Relaxed structures from a DFT study of Y in place of Hf paired with a vacancy of O at the 180° domain wall on (100) in polar orthorhombic (Pca21) HfO2

They can include metastable forms and reference structures, such as a clean host or a free molecule. Learned potentials proposed many of the starting structures, and made any amorphous part.

The defect with the wall at one place (Hf63O127Y, charge +1), relaxed in r2SCAN+rVV10:
191
Lattice="5.0433 5.0175 0 -5.0433 5.0175 0 -0.0796 -0.0986 41.7542" pbc="T T T"
Hf -4.95 4.93 0.169
Hf 0.094 4.931 0.169
O -2.807 5.775 0.605
O 2.237 5.775 0.605
O -1.25 3.404 1.252
O -1.25 8.422 1.252
O 1.268 3.592 1.36
O 1.268 8.609 1.36
O -0.489 0.785 1.94
O -0.489 5.803 1.94
Hf -2.42 4.884 2.432
Hf 2.624 4.884 2.432
Hf 0.052 2.562 2.771
Hf 0.052 7.58 2.771
O -3.103 6.618 3.237
O 1.94 6.618 3.237
O -1.19 3.935 3.847
O 3.853 3.935 3.847
O -3.717 3.92 3.977
O 1.326 3.92 3.977
O -0.616 1.579 4.523
O -0.616 6.596 4.522
Hf -2.462 2.552 5.03
Hf -2.462 7.569 5.03
Hf 0.059 4.88 5.377
Hf 0.059 9.898 5.377
O -3.147 5.861 5.882
O 1.897 5.861 5.882
O -1.208 3.509 6.439
O -1.208 8.526 6.439
O 1.313 3.512 6.595
O 1.313 8.529 6.595
O -0.634 0.84 7.137
O -0.634 5.857 7.137
Hf -2.472 4.882 7.641
Hf 2.571 4.883 7.641
Hf 0.043 2.551 7.983
Hf 0.044 7.569 7.983
O -3.166 6.585 8.505
O 1.878 6.585 8.505
O 3.822 3.917 9.048
O -1.221 3.917 9.05
O -3.743 3.92 9.21
O 1.301 3.919 9.211
O -0.65 1.571 9.752
O -0.65 6.587 9.751
Hf -2.487 2.544 10.252
Hf 2.556 2.544 10.251
Hf 0.03 4.877 10.593
Hf 0.031 9.895 10.592
O -3.181 5.861 11.125
O 1.862 5.859 11.123
O -1.234 3.51 11.665
O -1.234 8.529 11.658
O 1.286 3.505 11.829
O 1.287 8.522 11.824
O -0.664 0.839 12.37
O -0.666 5.856 12.367
Hf -2.5 4.879 12.861
Hf 2.544 4.879 12.862
Hf 0.018 2.547 13.205
Hf 0.017 7.564 13.2
O -3.198 6.577 13.745
O 1.849 6.582 13.739
O -1.249 3.908 14.283
O 3.797 3.905 14.265
O -3.771 3.925 14.436
O 1.273 3.918 14.446
O -0.678 1.566 14.997
O -0.674 6.572 14.986
Hf -2.517 2.538 15.468
Hf 2.534 2.54 15.471
Hf 0.005 4.866 15.822
Hf 0.011 9.894 15.813
O -3.21 5.868 16.38
O 1.838 5.85 16.356
O -1.262 3.5 16.905
O -1.247 8.538 16.854
O 1.258 8.494 17.019
O 1.27 3.479 17.062
O -0.69 5.852 17.623
O -0.665 0.819 17.675
Hf -2.533 4.859 18.083
Hf 2.526 4.858 18.073
Hf 0.019 7.553 18.403
Hf -0.008 2.569 18.462
O 1.805 6.531 19.002
O -3.247 6.499 19.104
O 3.724 3.774 19.43
O -1.248 3.996 19.51
O -3.741 3.859 19.565
O 1.286 3.907 19.63
O -0.601 1.815 20.344
O -0.691 6.623 20.42
Hf 2.486 2.533 20.736
Hf -2.491 2.575 20.692
Y -0.025 9.876 20.919
Hf 0.146 4.913 21
O 2.239 5.712 21.422
O -3.332 5.958 21.902
O 1.198 3.395 22.215
O -1.292 3.792 22.158
O 1.264 8.343 22.237
O -1.341 8.679 22.302
O 0.307 5.725 22.951
Hf 2.344 4.911 23.323
Hf -2.569 4.841 23.371
Hf -0.091 7.576 23.643
Hf -0.072 2.735 23.692
O 3.26 6.601 23.941
O -1.929 6.603 24.153
O -3.839 3.977 24.715
O 1.197 3.974 24.791
O -1.29 3.89 24.885
O 3.72 3.908 24.888
O 0.652 1.521 25.187
O 0.693 6.613 25.389
Hf 2.473 2.563 25.921
Hf -2.592 2.57 25.957
Hf -0.039 4.933 26.319
Hf -0.06 9.913 26.256
O 3.161 5.889 26.721
O -1.875 5.879 26.762
O 1.198 3.511 27.315
O 1.209 8.541 27.305
O -1.321 3.544 27.479
O -1.311 8.563 27.474
O 0.642 0.89 27.944
O 0.652 5.893 28.009
Hf -2.584 4.902 28.552
Hf 2.471 4.886 28.557
Hf -0.062 2.567 28.892
Hf -0.067 7.588 28.902
O -1.896 6.608 29.375
O 3.149 6.599 29.366
O -3.856 3.947 29.913
O 1.195 3.945 29.92
O -1.331 3.931 30.084
O 3.714 3.931 30.087
O 0.624 1.576 30.603
O 0.618 6.604 30.619
Hf -2.594 2.568 31.163
Hf 2.448 2.568 31.169
Hf -0.079 4.903 31.507
Hf -0.077 9.922 31.51
O -1.915 5.874 31.991
O 3.129 5.876 31.989
O 1.176 3.523 32.533
O 1.178 8.543 32.532
O -1.344 3.53 32.696
O -1.344 8.549 32.697
O 0.603 0.865 33.233
O 0.601 5.879 33.237
Hf -2.609 4.892 33.777
Hf 2.433 4.893 33.777
Hf -0.096 2.562 34.119
Hf -0.096 7.578 34.119
O -1.934 6.606 34.605
O 3.109 6.606 34.605
O -3.882 3.935 35.149
O 1.162 3.935 35.15
O -1.359 3.935 35.307
O 3.684 3.935 35.307
O 0.579 1.582 35.86
O 0.579 6.6 35.86
Hf -2.628 2.566 36.384
Hf 2.416 2.566 36.384
Hf -0.108 4.895 36.732
Hf 4.935 4.895 36.731
O -1.954 5.865 37.22
O 3.089 5.865 37.22
O 1.147 3.524 37.768
O 1.147 8.541 37.768
O -1.38 3.512 37.899
O -1.38 8.53 37.899
O 0.532 0.829 38.506
O 0.532 5.846 38.506
Hf -2.622 4.882 38.99
Hf 2.421 4.882 38.99
Hf -0.153 2.561 39.329
Hf -0.153 7.578 39.329
O -2.086 6.663 39.804
O 2.958 6.663 39.804
O -3.838 3.851 40.386
O 1.205 3.851 40.386
O -1.318 4.043 40.493
O 3.725 4.043 40.493
O 0.229 1.668 41.141
O 0.229 6.685 41.141
Hf -2.665 2.512 41.592
Hf 2.379 2.512 41.592

The defect with the wall at one place (Hf63O127Y, charge +1), relaxed in r2SCAN+rVV10:
191
Lattice="5.0433 5.0175 0 -5.0433 5.0175 0 -0.0796 -0.0986 41.7542" pbc="T T T"
Hf -4.942 4.918 0.188
Hf 0.101 4.918 0.189
O -2.799 5.766 0.613
O 2.244 5.765 0.612
O -1.238 3.401 1.26
O -1.238 8.418 1.26
O 1.281 3.583 1.368
O 1.281 8.601 1.368
O -0.479 0.783 1.948
O -0.479 5.8 1.948
Hf -2.41 4.882 2.45
Hf 2.634 4.882 2.45
Hf 0.064 2.558 2.79
Hf 0.064 7.575 2.79
O -3.09 6.618 3.245
O 1.954 6.618 3.245
O -1.176 3.937 3.856
O 3.868 3.937 3.856
O -3.704 3.92 3.984
O 1.339 3.92 3.984
O -0.604 1.58 4.53
O -0.604 6.598 4.53
Hf -2.447 2.558 5.048
Hf -2.447 7.575 5.048
Hf 0.075 4.885 5.395
Hf 0.075 9.903 5.394
O -3.131 5.865 5.888
O 1.913 5.865 5.887
O -1.191 3.515 6.448
O -1.191 8.532 6.448
O 1.331 3.52 6.603
O 1.331 8.538 6.602
O -0.615 0.849 7.143
O -0.616 5.867 7.143
Hf -2.455 4.893 7.659
Hf 2.589 4.893 7.659
Hf 0.063 2.56 8.001
Hf 0.063 7.578 8
O -3.145 6.599 8.511
O 1.899 6.599 8.511
O -1.2 3.933 9.057
O 3.844 3.933 9.056
O -3.722 3.933 9.216
O 1.321 3.932 9.217
O -0.629 1.585 9.757
O -0.629 6.602 9.757
Hf -2.465 2.563 10.268
Hf 2.579 2.563 10.268
Hf 0.054 4.895 10.609
Hf 0.054 9.913 10.608
O -3.158 5.878 11.129
O 1.885 5.878 11.127
O -1.21 3.529 11.672
O -1.21 8.548 11.666
O 1.312 3.527 11.835
O 1.312 8.544 11.83
O -0.639 0.862 12.373
O -0.64 5.878 12.371
Hf -2.475 4.902 12.878
Hf 2.568 4.903 12.878
Hf 0.043 2.571 13.22
Hf 0.043 7.586 13.216
O -3.17 6.604 13.747
O 1.877 6.608 13.743
O -1.22 3.939 14.29
O 3.825 3.935 14.273
O -3.742 3.947 14.441
O 1.3 3.942 14.453
O -0.653 1.594 14.992
O -0.649 6.602 14.986
Hf -2.487 2.57 15.484
Hf 2.562 2.571 15.486
Hf 0.033 4.9 15.838
Hf 0.036 9.924 15.823
O -3.183 5.897 16.374
O 1.863 5.883 16.358
O -1.233 3.534 16.915
O -1.219 8.564 16.868
O 1.291 8.537 17.035
O 1.299 3.522 17.074
O -0.641 0.862 17.631
O -0.669 5.893 17.615
Hf -2.511 4.905 18.095
Hf 2.558 4.895 18.087
Hf 0.046 7.592 18.424
Hf 0.015 2.592 18.465
O 1.857 6.57 18.989
O -3.222 6.563 19.07
O 3.772 3.865 19.454
O -1.23 4.033 19.53
O -3.715 3.9 19.604
O 1.282 3.958 19.684
O -0.694 1.753 20.253
O -0.6 6.649 20.314
Hf -2.507 2.583 20.684
Hf 2.587 2.596 20.715
Y -4.997 4.94 21.043
Hf 0.037 4.904 21.035
O 1.887 5.873 21.622
O -3.068 5.98 21.791
O -1.241 3.591 22.157
O -1.258 8.504 22.241
O 1.289 3.536 22.253
O 1.349 8.525 22.31
O -0.635 5.8 23.111
O -0.614 0.845 23.171
Hf 2.567 4.908 23.343
Hf -2.526 4.892 23.364
Hf 0.057 2.666 23.565
Hf 0.12 7.569 23.639
O 2.077 6.703 24.113
O -3.393 6.576 24.481
O 1.219 4.092 24.84
O -1.307 8.714 24.824
O -1.264 3.59 24.902
O -3.812 4.071 24.879
O 0.198 6.767 25.64
Hf 2.481 2.585 26.004
Hf 2.303 7.508 25.967
Hf -0.116 4.877 26.278
Hf -0.089 9.718 26.328
O 3.196 5.82 26.613
O -2.004 5.782 26.705
O 1.196 3.45 27.328
O 1.178 8.47 27.435
O -1.338 3.529 27.511
O -1.304 8.547 27.523
O 0.621 0.894 27.824
O 0.649 5.816 28.02
Hf -2.596 4.857 28.554
Hf 2.438 4.862 28.582
Hf -0.078 2.54 28.885
Hf -0.055 7.515 28.953
O 3.134 6.566 29.348
O -1.903 6.571 29.362
O -3.862 3.923 29.949
O 1.191 3.906 29.93
O -1.331 3.888 30.099
O 3.706 3.884 30.105
O 0.619 1.525 30.572
O 0.632 6.556 30.638
Hf -2.588 2.545 31.189
Hf 2.439 2.529 31.178
Hf -0.082 4.859 31.531
Hf -0.079 9.882 31.524
O -1.915 5.839 31.992
O 3.131 5.847 31.991
O 1.174 3.482 32.539
O 1.18 8.503 32.549
O -1.344 3.5 32.71
O -1.346 8.516 32.707
O 0.607 0.838 33.231
O 0.598 5.843 33.247
Hf -2.608 4.864 33.797
Hf 2.436 4.863 33.792
Hf -0.093 2.529 34.141
Hf -0.094 7.548 34.137
O -1.934 6.579 34.612
O 3.111 6.577 34.611
O -3.88 3.911 35.159
O 1.165 3.909 35.158
O -1.356 3.906 35.317
O 3.688 3.907 35.316
O 0.584 1.555 35.865
O 0.583 6.575 35.868
Hf -2.625 2.544 36.403
Hf 2.42 2.545 36.403
Hf -0.105 4.873 36.75
Hf -0.105 9.889 36.751
O -1.951 5.843 37.227
O 3.092 5.843 37.227
O 1.152 3.503 37.777
O 1.152 8.52 37.778
O -1.376 3.493 37.909
O -1.375 8.51 37.909
O 0.535 0.811 38.512
O 0.535 5.828 38.513
Hf -2.616 4.866 39.009
Hf 2.427 4.866 39.009
Hf -0.148 2.543 39.348
Hf -0.148 7.561 39.348
O -2.084 6.65 39.811
O 2.959 6.65 39.811
O -3.831 3.837 40.396
O 1.213 3.837 40.396
O -1.309 4.03 40.501
O 3.734 4.03 40.501
O 0.23 1.654 41.15
O 0.23 6.672 41.151
Hf -2.654 2.503 41.611
Hf 2.389 2.503 41.611
